Relaxed structures from a DFT study of these cases:
- tetrakis(dimethylamido)hafnium adsorbed on a full inhibitor layer of butanal (bound by butanal → C4H7O* + ½ H2; 3.8 per nm²) on bare Ru(0001)
- the reaction [C4H7O]* + Hf(NMe2)4 → NMe2* + [C4H7O]Hf(NMe2)3* (Hf(NMe2)4 = tetrakis(dimethylamido)hafnium) at a full inhibitor layer of butanal (bound by butanal → C4H7O* + ½ H2; 3.8 per nm²) on bare Ru(0001)
- the reaction Hf(NMe2)4 → C8H23HfN4* + H* (by C-H scission; Hf(NMe2)4 = tetrakis(dimethylamido)hafnium) at a full inhibitor layer of butanal (bound by butanal → C4H7O* + ½ H2; 3.8 per nm²) on bare Ru(0001)
- the reaction Hf(NMe2)4 → Hf(NMe2)3* + NMe2* (Hf(NMe2)4 = tetrakis(dimethylamido)hafnium) at a full inhibitor layer of butanal (bound by butanal → C4H7O* + ½ H2; 3.8 per nm²) on bare Ru(0001)
- tetrakis(dimethylamido)hafnium adsorbed on a full inhibitor layer of butanal (bound by butanal → C4H7O* + ½ H2; 3.8 per nm²), less one molecule per cell, on bare Ru(0001)
- the reaction Hf(NMe2)4 → Hf(NMe2)3* + NMe2* (Hf(NMe2)4 = tetrakis(dimethylamido)hafnium) at a full inhibitor layer of butanal (bound by butanal → C4H7O* + ½ H2; 3.8 per nm²), less one molecule per cell, on bare Ru(0001)
- the reaction [C4H7O]* + Hf(NMe2)4 → NMe2* + [C4H7O]Hf(NMe2)3* (Hf(NMe2)4 = tetrakis(dimethylamido)hafnium) at a full inhibitor layer of butanal (bound by butanal → C4H7O* + ½ H2; 3.8 per nm²), less one molecule per cell, on bare Ru(0001)
- the reaction Hf(NMe2)4 → C8H23HfN4* + H* (by C-H scission; Hf(NMe2)4 = tetrakis(dimethylamido)hafnium) at a full inhibitor layer of butanal (bound by butanal → C4H7O* + ½ H2; 3.8 per nm²), less one molecule per cell, on bare Ru(0001)

They can include metastable forms and reference structures, such as a clean host or a free molecule. Learned potentials proposed many of the starting structures, and made any amorphous part.

A slab (C32H66HfN4O6Ru100), relaxed in r2SCAN+rVV10 with the first 50 atoms held:
209
Lattice="13.485 0 0 -6.7425 11.6784 0 0 0 30" pbc="T T F"
Ru 0 1.557 6
Ru 2.697 1.557 6
Ru 5.394 1.557 6
Ru 8.091 1.557 6
Ru 10.788 1.557 6
Ru -1.349 3.893 6
Ru 1.348 3.893 6
Ru 4.045 3.893 6
Ru 6.742 3.893 6
Ru 9.439 3.893 6
Ru -2.697 6.229 6
Ru 0 6.229 6
Ru 2.697 6.229 6
Ru 5.394 6.229 6
Ru 8.091 6.229 6
Ru -4.046 8.564 6
Ru -1.349 8.564 6
Ru 1.348 8.564 6
Ru 4.045 8.564 6
Ru 6.742 8.564 6
Ru -5.394 10.9 6
Ru -2.697 10.9 6
Ru 0 10.9 6
Ru 2.697 10.9 6
Ru 5.394 10.9 6
Ru 1.348 0.779 8.126
Ru 4.045 0.779 8.126
Ru 6.742 0.779 8.126
Ru 9.439 0.779 8.126
Ru 12.136 0.779 8.126
Ru 0 3.114 8.126
Ru 2.697 3.114 8.126
Ru 5.394 3.114 8.126
Ru 8.091 3.114 8.126
Ru 10.788 3.114 8.126
Ru -1.349 5.45 8.126
Ru 1.348 5.45 8.126
Ru 4.045 5.45 8.126
Ru 6.742 5.45 8.126
Ru 9.439 5.45 8.126
Ru -2.697 7.786 8.126
Ru 0 7.786 8.126
Ru 2.697 7.786 8.126
Ru 5.394 7.786 8.126
Ru 8.091 7.786 8.126
Ru -4.046 10.121 8.126
Ru -1.349 10.121 8.126
Ru 1.348 10.121 8.126
Ru 4.045 10.121 8.126
Ru 6.742 10.121 8.126
Ru 8.094 1.558 10.246
Ru 10.787 1.557 10.229
Ru 4.041 3.882 10.234
Ru 9.444 3.881 10.237
Ru -0.004 6.223 10.239
Ru 2.689 6.234 10.24
Ru 5.401 6.233 10.249
Ru 8.068 6.24 10.232
Ru -1.349 8.563 10.234
Ru 1.34 8.562 10.243
Ru -5.4 10.902 10.236
Ru -0.01 10.914 10.238
Ru 2.704 10.892 10.233
Ru 5.369 10.882 10.227
Ru 0.02 1.578 10.27
Ru 2.692 1.552 10.271
Ru 5.398 1.553 10.255
Ru -1.34 3.871 10.269
Ru 1.347 3.872 10.273
Ru 6.735 3.901 10.284
Ru -2.693 6.241 10.255
Ru 6.722 8.537 10.253
Ru -4.05 8.556 10.263
Ru 4.051 8.563 10.273
Ru -2.698 10.91 10.252
Ru 1.365 10.118 12.248
Ru 1.309 0.7 12.347
Ru 6.774 0.784 12.291
Ru 12.113 0.784 12.255
Ru 2.745 3.098 12.314
Ru 5.326 3.126 12.289
Ru 8.143 3.129 12.277
Ru 10.718 3.108 12.309
Ru -1.384 5.428 12.267
Ru 1.312 5.486 12.281
Ru 4.045 5.459 12.262
Ru 9.44 5.467 12.271
Ru 0.008 7.768 12.291
Ru 2.683 7.816 12.3
Ru 8.098 7.78 12.322
Ru -4.041 10.117 12.257
Ru -1.313 10.133 12.283
Ru 4.026 10.15 12.298
Ru 6.727 10.173 12.266
Ru 4.016 0.737 12.444
Ru 9.388 0.714 12.396
Ru -0.043 3.144 12.445
Ru 6.752 5.421 12.41
Ru -2.666 7.775 12.373
Ru 5.296 7.855 12.478
N -6.246 11.219 13.994
O 9.516 2.934 14.099
O 4.089 3.093 14.079
H 12.5 1.07 14.186
H 9.096 5.501 14.172
C 8.091 6.074 14.158
C 4.009 7.247 14.221
C -1.29 8.58 14.187
C 8.361 0.768 14.32
H 7.404 1.339 14.28
H 4.655 5.168 14.335
O 0.982 5.648 14.3
O 8.154 7.383 14.337
H 3.015 7.781 14.309
H -0.333 7.965 14.286
O -1.149 9.88 14.286
C 9.529 1.599 14.352
C 4.449 1.838 14.402
H -1.358 4.667 14.365
H -4.566 10.011 14.428
C -0.609 3.86 14.496
C 0.721 4.368 14.451
H 2.91 5.464 14.502
C 6.954 5.341 14.611
C -2.492 7.901 14.563
C 5.05 8.174 14.606
C 12.932 0.201 14.741
C 3.561 0.806 14.721
H 2.508 1.086 14.749
H 5.465 1.757 14.795
C 3.894 5.837 14.767
H -3.294 8.585 14.823
H 7.502 3.272 14.86
H 1.523 3.747 14.874
C -5.484 10.386 14.906
H 10.35 1.25 14.982
H 6.252 6.038 15.05
H 5.991 7.785 14.998
H 0.901 10.51 14.951
H 5.4 11.197 15.048
O 4.658 9.343 15.245
H 7.428 9.504 15.204
C 1.562 11.307 15.307
C 7.002 4.064 15.41
H -3.056 5.963 15.376
H 2.566 10.876 15.399
H -1.354 6.363 15.506
H -0.118 0.677 15.621
H 11.738 2.35 15.586
H 5.972 3.739 15.578
C -2.362 6.783 15.567
C -0.929 3.052 15.739
H 1.56 8.183 15.815
H -3.083 10.563 15.762
H -5.189 10.951 15.798
H -1.628 11.484 15.784
C -2.71 11.582 15.837
H -0.039 2.471 15.988
C 4.006 5.702 16.286
H 6.818 0.613 16.544
C 7.807 0.16 16.65
H 8.748 4.551 16.604
H 3.852 4.658 16.57
H 4.975 6.028 16.662
C 7.709 4.246 16.753
H -2.239 4.424 16.796
H 3.237 6.306 16.778
C -1.274 3.938 16.935
C 1.281 8.261 16.868
H 0.397 8.912 16.93
H 8.481 0.933 17.022
C -2.613 7.331 16.973
H -3.634 7.715 17.049
H -0.52 4.715 17.085
H 7.206 8.868 17.142
C 3.634 0.513 17.183
H 0.977 7.258 17.205
H -1.93 8.155 17.198
Hf 4.261 9.346 17.21
H 2.549 0.641 17.263
H 4.084 1.502 17.31
H 7.709 3.313 17.324
H 7.217 5.01 17.361
H 0.996 11.047 17.398
H 7.359 7.174 17.573
H 6.704 10.964 17.587
H -2.481 6.56 17.736
N 2.379 8.776 17.657
H 12.928 0.951 17.846
H -1.331 3.338 17.847
C 6.962 8.139 17.919
N 4.649 11.183 18.02
H -2.784 11.558 18.013
N 5.532 8.074 18.152
C 6.031 11.592 18.177
H 10.512 1.381 18.449
C 10.525 0.344 18.819
H 7.517 8.421 18.827
H 2.757 11.656 18.805
H 5.581 6.088 18.876
C 2.057 8.866 19.069
C 5.208 7.085 19.156
H 6.356 11.53 19.227
H 4.128 7.003 19.288
H 1.211 9.546 19.254
H 1.794 7.886 19.491
H 2.911 9.249 19.643
H 10.859 0.38 19.868
H 5.655 7.334 20.13

A slab (C32H66HfN4O6Ru100), relaxed in r2SCAN+rVV10 with the first 50 atoms held:
209
Lattice="13.485 0 0 -6.7425 11.6784 0 0 0 30" pbc="T T F"
Ru 0 1.557 6
Ru 2.697 1.557 6
Ru 5.394 1.557 6
Ru 8.091 1.557 6
Ru 10.788 1.557 6
Ru -1.349 3.893 6
Ru 1.348 3.893 6
Ru 4.045 3.893 6
Ru 6.742 3.893 6
Ru 9.439 3.893 6
Ru -2.697 6.229 6
Ru 0 6.229 6
Ru 2.697 6.229 6
Ru 5.394 6.229 6
Ru 8.091 6.229 6
Ru -4.046 8.564 6
Ru -1.349 8.564 6
Ru 1.348 8.564 6
Ru 4.045 8.564 6
Ru 6.742 8.564 6
Ru -5.394 10.9 6
Ru -2.697 10.9 6
Ru 0 10.9 6
Ru 2.697 10.9 6
Ru 5.394 10.9 6
Ru 1.348 0.779 8.126
Ru 4.045 0.779 8.126
Ru 6.742 0.779 8.126
Ru 9.439 0.779 8.126
Ru 12.136 0.779 8.126
Ru 0 3.114 8.126
Ru 2.697 3.114 8.126
Ru 5.394 3.114 8.126
Ru 8.091 3.114 8.126
Ru 10.788 3.114 8.126
Ru -1.349 5.45 8.126
Ru 1.348 5.45 8.126
Ru 4.045 5.45 8.126
Ru 6.742 5.45 8.126
Ru 9.439 5.45 8.126
Ru -2.697 7.786 8.126
Ru 0 7.786 8.126
Ru 2.697 7.786 8.126
Ru 5.394 7.786 8.126
Ru 8.091 7.786 8.126
Ru -4.046 10.121 8.126
Ru -1.349 10.121 8.126
Ru 1.348 10.121 8.126
Ru 4.045 10.121 8.126
Ru 6.742 10.121 8.126
Ru 10.797 1.547 10.23
Ru 2.678 1.555 10.243
Ru 5.398 1.557 10.238
Ru 8.09 1.56 10.238
Ru 4.042 3.895 10.246
Ru 9.444 3.884 10.235
Ru -0.004 6.226 10.244
Ru 5.395 6.221 10.249
Ru 8.07 6.235 10.23
Ru -1.348 8.567 10.236
Ru 1.339 8.564 10.244
Ru -5.409 10.911 10.235
Ru -2.686 10.911 10.245
Ru 0.002 10.907 10.245
Ru 0.006 1.572 10.266
Ru -1.343 3.873 10.266
Ru 1.347 3.879 10.273
Ru 6.733 3.905 10.283
Ru -2.694 6.244 10.258
Ru 2.695 6.225 10.25
Ru 6.723 8.549 10.261
Ru -4.047 8.555 10.255
Ru 4.047 8.568 10.268
Ru 2.712 10.888 10.252
Ru 5.378 10.885 10.261
Ru -4.038 10.129 12.244
Ru 4.057 0.824 12.275
Ru 6.775 0.791 12.296
Ru 12.107 0.786 12.272
Ru 2.716 3.062 12.303
Ru 5.362 3.099 12.286
Ru 8.146 3.137 12.267
Ru 10.718 3.098 12.313
Ru -1.388 5.42 12.273
Ru 4.047 5.44 12.3
Ru 1.311 5.487 12.295
Ru 9.443 5.467 12.276
Ru 0 7.782 12.293
Ru 2.672 7.786 12.29
Ru 8.098 7.783 12.312
Ru -1.325 10.149 12.296
Ru 1.363 10.105 12.26
Ru 6.79 10.166 12.31
Ru 1.303 0.731 12.354
Ru 9.398 0.732 12.374
Ru -0.036 3.129 12.42
Ru 6.745 5.424 12.4
Ru -2.668 7.776 12.365
Ru 5.311 7.823 12.419
Ru 4.06 10.137 12.373
O 4.053 2.294 13.93
N -5.901 11.177 14.036
O 9.427 2.911 14.101
H -3.796 10.561 14.102
C 8.22 0.761 14.223
H 7.264 1.372 14.172
H 9.068 5.576 14.21
C 8.068 6.14 14.174
C 3.962 7.242 14.181
H 2.923 7.718 14.206
C -1.378 8.68 14.24
H -1.376 4.707 14.293
O 0.954 5.691 14.311
O 8.116 7.45 14.334
H -0.37 8.16 14.317
O -1.365 9.987 14.33
C 9.399 1.58 14.355
C -0.631 3.883 14.392
C 0.696 4.41 14.441
H 4.501 5.107 14.392
C 4.914 8.312 14.437
C 6.912 5.416 14.589
C -2.509 7.88 14.571
H 12.475 0.304 14.664
O 4.342 9.595 14.652
H 1.035 10.34 14.663
C -4.759 10.544 14.69
H 2.833 5.573 14.765
H -3.38 8.465 14.835
H 7.467 3.358 14.882
H 1.482 3.8 14.9
C 3.866 5.885 14.878
H 10.166 1.215 15.042
H 6.194 6.13 14.97
H 5.83 8.123 15.005
H -4.985 9.523 15.002
C 6.639 11.525 15.074
C 1.343 11.269 15.169
C 4.026 2.033 15.253
H 11.671 2.29 15.257
H -2.919 5.887 15.325
H 1.964 1.916 15.421
C 6.951 4.154 15.411
C -1.014 2.971 15.538
H -1.247 6.4 15.462
C -2.282 6.747 15.541
H 5.92 3.82 15.557
H 1.61 8.026 15.634
H 6.336 10.618 15.613
H -4.433 11.135 15.557
H 2.336 11.073 15.59
H 5.011 1.949 15.713
H 0.351 0.517 15.81
H -0.143 2.356 15.767
H -0.672 11.596 15.843
C 2.907 1.867 15.962
C 0.332 11.589 16.266
C 4.174 5.856 16.377
H 7.217 8.937 16.47
H -2.382 4.248 16.634
H 8.661 4.68 16.638
H 5.176 6.201 16.622
H 7.281 0.892 16.703
H 4.058 4.834 16.745
C 1.347 8.166 16.684
H 0.377 8.684 16.713
Hf 4.16 9.565 16.714
C -1.417 3.762 16.782
C 7.626 4.352 16.769
H 3.468 6.494 16.916
H -0.68 4.537 17.011
C -2.564 7.229 16.966
H 1.196 7.165 17.117
H -3.611 7.527 17.064
H 0.355 10.844 17.062
H -1.948 8.097 17.213
H 7.641 3.418 17.338
H 7.284 7.368 17.253
C 2.874 1.589 17.428
H 10.168 1.589 17.436
H 7.111 5.103 17.374
C 6.98 8.415 17.397
N 2.368 8.909 17.396
H 2.414 0.608 17.613
N 4.391 11.377 17.62
H 9.096 0.205 17.681
H -1.505 3.113 17.655
H -2.362 6.447 17.702
N 5.578 8.526 17.734
H 12.713 1.097 17.847
H 3.897 1.523 17.811
H 1.065 2.725 17.829
C 10.065 0.622 17.949
H 6.437 11.08 18.034
H 2.549 3.627 18.115
C 12.383 0.121 18.228
C 2.086 2.643 18.21
H 7.62 8.835 18.19
C 1.995 9.119 18.783
H 5.581 6.754 18.885
H 1.034 9.647 18.864
H 10.048 0.83 19.03
C 5.303 7.816 18.967
H 4.244 7.857 19.222
H 12.278 0.217 19.32
H 2.028 2.391 19.27
H 1.886 8.165 19.32
H 2.747 9.717 19.305
H 5.874 8.236 19.808

A slab (C24H42O6Ru100), relaxed in r2SCAN+rVV10 with the first 50 atoms held:
172
Lattice="13.485 0 0 -6.7425 11.6784 0 0 0 25" pbc="T T F"
Ru 0 1.557 6
Ru 2.697 1.557 6
Ru 5.394 1.557 6
Ru 8.091 1.557 6
Ru 10.788 1.557 6
Ru -1.349 3.893 6
Ru 1.348 3.893 6
Ru 4.045 3.893 6
Ru 6.742 3.893 6
Ru 9.439 3.893 6
Ru -2.697 6.229 6
Ru 0 6.229 6
Ru 2.697 6.229 6
Ru 5.394 6.229 6
Ru 8.091 6.229 6
Ru -4.046 8.564 6
Ru -1.349 8.564 6
Ru 1.348 8.564 6
Ru 4.045 8.564 6
Ru 6.742 8.564 6
Ru -5.394 10.9 6
Ru -2.697 10.9 6
Ru 0 10.9 6
Ru 2.697 10.9 6
Ru 5.394 10.9 6
Ru 1.348 0.779 8.126
Ru 4.045 0.779 8.126
Ru 6.742 0.779 8.126
Ru 9.439 0.779 8.126
Ru 12.136 0.779 8.126
Ru 0 3.114 8.126
Ru 2.697 3.114 8.126
Ru 5.394 3.114 8.126
Ru 8.091 3.114 8.126
Ru 10.788 3.114 8.126
Ru -1.349 5.45 8.126
Ru 1.348 5.45 8.126
Ru 4.045 5.45 8.126
Ru 6.742 5.45 8.126
Ru 9.439 5.45 8.126
Ru -2.697 7.786 8.126
Ru 0 7.786 8.126
Ru 2.697 7.786 8.126
Ru 5.394 7.786 8.126
Ru 8.091 7.786 8.126
Ru -4.046 10.121 8.126
Ru -1.349 10.121 8.126
Ru 1.348 10.121 8.126
Ru 4.045 10.121 8.126
Ru 6.742 10.121 8.126
Ru 2.685 1.546 10.245
Ru 5.397 1.551 10.249
Ru 8.086 1.56 10.238
Ru 10.801 1.556 10.218
Ru 9.443 3.879 10.243
Ru 5.395 6.211 10.246
Ru 8.07 6.238 10.236
Ru -1.349 8.564 10.237
Ru 4.036 8.563 10.245
Ru -0.012 10.906 10.25
Ru 2.692 10.892 10.232
Ru 5.386 10.894 10.243
Ru 0.004 1.559 10.255
Ru -1.348 3.885 10.265
Ru 1.352 3.893 10.262
Ru 4.042 3.892 10.255
Ru 6.735 3.897 10.295
Ru -2.7 6.237 10.256
Ru 0.005 6.222 10.263
Ru 2.684 6.231 10.265
Ru -4.053 8.568 10.259
Ru 1.341 8.557 10.258
Ru 6.744 8.55 10.253
Ru -5.397 10.889 10.269
Ru -2.7 10.889 10.261
Ru 1.335 0.732 12.287
Ru 9.405 0.739 12.338
Ru 4.028 0.797 12.299
Ru 6.78 0.782 12.299
Ru 12.156 0.786 12.267
Ru 2.724 3.068 12.302
Ru 5.364 3.093 12.303
Ru 8.147 3.111 12.289
Ru 10.73 3.113 12.315
Ru -1.376 5.438 12.275
Ru 1.32 5.431 12.348
Ru 4.041 5.438 12.286
Ru 9.43 5.457 12.273
Ru 0.013 7.778 12.313
Ru 2.704 7.791 12.314
Ru 8.109 7.79 12.34
Ru -4.078 10.142 12.293
Ru -1.343 10.127 12.312
Ru 1.357 10.116 12.27
Ru 6.688 10.141 12.334
Ru 4.098 10.151 12.282
Ru -0.02 3.078 12.369
Ru 6.719 5.42 12.401
Ru -2.673 7.762 12.362
Ru 5.305 7.755 12.359
O 4.042 2.22 13.932
O 9.474 2.872 14.115
O 5.236 9.946 14.094
C 7.995 6.111 14.22
H -0.276 8.006 14.203
C -1.338 8.498 14.179
H 3.165 8.512 14.187
C 8.394 0.668 14.284
H 7.405 1.193 14.327
H 8.964 5.512 14.255
O 8.098 7.42 14.346
C 4.057 7.824 14.276
O -1.359 9.795 14.348
C 9.533 1.538 14.356
C 0.943 3.804 14.416
O 1.035 5.12 14.373
C 5.254 8.614 14.365
H -1.184 5.823 14.48
H 1.236 10.211 14.479
C -0.264 3.067 14.557
H 1.874 3.257 14.634
C 6.811 5.412 14.598
C -2.385 7.607 14.554
H 12.547 1.015 14.731
H -1.153 3.647 14.803
H 4.223 5.716 14.856
H 0.771 1.243 15.014
H 10.388 1.21 14.951
H 7.579 3.444 14.96
H 6.072 6.111 14.971
H -3.245 8.079 15.025
H 6.097 8.29 14.974
H -2.639 11.558 15.026
H -2.805 5.569 15.136
C -1.97 6.271 15.121
H 2.679 6.45 15.125
C 1.678 11.051 15.064
C -0.212 1.701 15.2
C 3.749 6.649 15.199
C 3.899 1.937 15.251
H 5.864 3.623 15.263
H 2.719 10.77 15.253
C 6.832 4.12 15.372
C 3.929 0.693 15.731
H 3.742 2.814 15.882
H -0.163 11.4 16.135
C 0.877 11.155 16.358
C -1.37 6.388 16.523
H -0.473 7.012 16.509
C -0.492 1.766 16.701
C 4.113 6.918 16.659
H -3.937 10.074 16.684
H 5.185 7.065 16.799
H 12.023 2.235 16.891
C 7.135 4.353 16.853
H -1.091 5.405 16.909
H 0.892 10.212 16.909
H -5.105 11.368 16.899
H 8.033 0.26 16.999
H 8.123 4.803 16.977
H 3.609 7.821 17.013
H 12.979 0.768 17.145
C 3.702 0.312 17.154
H 0.271 2.359 17.211
H -2.089 6.84 17.211
H 6.403 5.021 17.313
H 3.798 6.086 17.292
C -4.166 10.961 17.276
H 7.12 3.408 17.402
H -2.123 11.552 17.567
H 3.48 1.198 17.757
H -4.314 10.651 18.311

A slab (C28H59HfN4O5Ru100), relaxed in r2SCAN+rVV10 with the first 50 atoms held:
197
Lattice="13.485 0 0 -6.7425 11.6784 0 0 0 30" pbc="T T F"
Ru 0 1.557 6
Ru 2.697 1.557 6
Ru 5.394 1.557 6
Ru 8.091 1.557 6
Ru 10.788 1.557 6
Ru -1.349 3.893 6
Ru 1.348 3.893 6
Ru 4.045 3.893 6
Ru 6.742 3.893 6
Ru 9.439 3.893 6
Ru -2.697 6.229 6
Ru 0 6.229 6
Ru 2.697 6.229 6
Ru 5.394 6.229 6
Ru 8.091 6.229 6
Ru -4.046 8.564 6
Ru -1.349 8.564 6
Ru 1.348 8.564 6
Ru 4.045 8.564 6
Ru 6.742 8.564 6
Ru -5.394 10.9 6
Ru -2.697 10.9 6
Ru 0 10.9 6
Ru 2.697 10.9 6
Ru 5.394 10.9 6
Ru 1.348 0.779 8.126
Ru 4.045 0.779 8.126
Ru 6.742 0.779 8.126
Ru 9.439 0.779 8.126
Ru 12.136 0.779 8.126
Ru 0 3.114 8.126
Ru 2.697 3.114 8.126
Ru 5.394 3.114 8.126
Ru 8.091 3.114 8.126
Ru 10.788 3.114 8.126
Ru -1.349 5.45 8.126
Ru 1.348 5.45 8.126
Ru 4.045 5.45 8.126
Ru 6.742 5.45 8.126
Ru 9.439 5.45 8.126
Ru -2.697 7.786 8.126
Ru 0 7.786 8.126
Ru 2.697 7.786 8.126
Ru 5.394 7.786 8.126
Ru 8.091 7.786 8.126
Ru -4.046 10.121 8.126
Ru -1.349 10.121 8.126
Ru 1.348 10.121 8.126
Ru 4.045 10.121 8.126
Ru 6.742 10.121 8.126
Ru 5.395 1.559 10.248
Ru 8.083 1.554 10.248
Ru 10.787 1.563 10.22
Ru 1.349 3.893 10.233
Ru 9.451 3.873 10.246
Ru 5.4 6.216 10.248
Ru 6.758 8.544 10.246
Ru -1.356 8.562 10.232
Ru 4.049 8.558 10.233
Ru -0.018 10.906 10.248
Ru 2.69 10.907 10.239
Ru 5.394 10.887 10.224
Ru 2.705 1.542 10.267
Ru 0.007 1.561 10.258
Ru -1.359 3.883 10.261
Ru 4.045 3.877 10.272
Ru 6.718 3.904 10.271
Ru -2.705 6.245 10.26
Ru 0.003 6.222 10.25
Ru 2.693 6.231 10.251
Ru 8.063 6.229 10.253
Ru -4.049 8.557 10.284
Ru 1.344 8.558 10.253
Ru -5.4 10.891 10.273
Ru -2.705 10.906 10.281
Ru 12.154 0.775 12.247
Ru 9.456 5.442 12.246
Ru 4.102 10.135 12.234
Ru 1.344 0.749 12.279
Ru 6.743 0.763 12.278
Ru 2.663 3.104 12.294
Ru 8.085 3.104 12.251
Ru -1.377 5.426 12.27
Ru 1.352 5.446 12.312
Ru 4.05 5.434 12.277
Ru 0.018 7.761 12.302
Ru 2.716 7.79 12.294
Ru 8.096 7.762 12.312
Ru -4.078 10.116 12.316
Ru -1.327 10.104 12.31
Ru 1.359 10.129 12.267
Ru 6.69 10.132 12.324
Ru 9.393 0.739 12.357
Ru -0.011 3.088 12.356
Ru 5.39 3.116 12.353
Ru 10.765 3.063 12.357
Ru 6.744 5.424 12.399
Ru -2.683 7.738 12.401
Ru 5.352 7.763 12.394
Ru 4.044 0.772 12.472
C -1.258 8.374 14.126
H 3.136 8.353 14.131
O 5.146 10.05 14.077
C 1.118 3.857 14.226
H 9.224 4.632 14.162
H -0.195 7.842 14.153
C 4.133 7.805 14.214
H 1.511 10.229 14.232
H 2.105 3.301 14.254
H 8.006 3.292 14.308
O 1.199 5.163 14.345
H 8.284 7.055 14.325
O -1.228 9.67 14.326
C 10.276 1.224 14.35
C 5.156 1.491 14.402
O 10.466 2.547 14.369
H -1.15 5.7 14.418
C 5.23 8.727 14.36
H -3.891 9.905 14.436
C 8.999 0.599 14.521
O 5.435 2.836 14.484
C -0.02 3.06 14.545
H 11.157 0.592 14.556
H 6.015 0.841 14.639
N 7.18 5.238 14.606
C -2.312 7.508 14.57
C 3.857 0.965 14.661
C 8.283 4.31 14.671
H 3.619 5.753 14.707
H -0.446 0.948 14.812
H 8.189 1.257 14.835
H 3.126 1.752 14.795
H -0.892 3.615 14.878
H 3.089 10.369 15.015
C 2.108 10.844 14.973
H 1.198 1.408 15.135
H -2.759 5.47 15.115
C -1.91 6.154 15.092
C 7.703 6.508 15.113
H -3.09 8.007 15.144
H 5.998 8.507 15.096
H -5.143 10.991 15.096
C 4.012 6.659 15.194
C 0.163 1.742 15.259
C -4.185 10.519 15.315
H 3.289 3.717 15.526
H 6.908 7.151 15.463
H 5.007 6.415 15.579
C -3.081 11.506 15.642
H 8.656 4.15 15.705
H -2.147 10.96 15.768
H 8.411 6.361 15.935
H 2.058 7.175 15.933
H -4.335 9.799 16.126
Hf 6.236 3.929 16.312
C 3.07 7.055 16.327
C 1.332 10.607 16.263
H 0.398 11.17 16.264
H 1.08 9.548 16.357
C -1.267 6.221 16.478
H -0.37 6.844 16.459
H 3.43 0.296 16.612
C 3.161 3.632 16.601
C -0.186 1.853 16.742
H 9.329 2.7 16.688
H 2.779 2.623 16.828
H -0.98 5.226 16.826
H 3.387 8.003 16.772
H 12.241 2.108 16.856
H 2.378 4.345 16.899
N 7.277 2.359 17.131
H 3.041 6.299 17.11
H 1.917 10.89 17.138
H 0.403 2.632 17.231
N 4.42 3.891 17.248
H -1.967 6.652 17.201
H -0.006 0.908 17.261
H 8.973 1.126 17.365
C 8.693 2.182 17.408
N 6.926 5.33 17.683
H 6.579 7.428 17.732
H 5.123 6.41 17.788
H 5.451 1.573 17.867
H 8.901 4.617 17.93
H 6.858 0.538 18.127
C 6.515 1.579 18.108
H 8.728 6.37 18.08
C 6.159 6.481 18.114
C 8.238 5.402 18.29
H 8.949 2.536 18.418
C 4.249 3.92 18.688
H 3.533 4.701 18.987
H 6.634 1.977 19.127
H 3.851 2.963 19.06
H 5.197 4.112 19.19
H 6.158 6.565 19.212
H 8.182 5.317 19.386
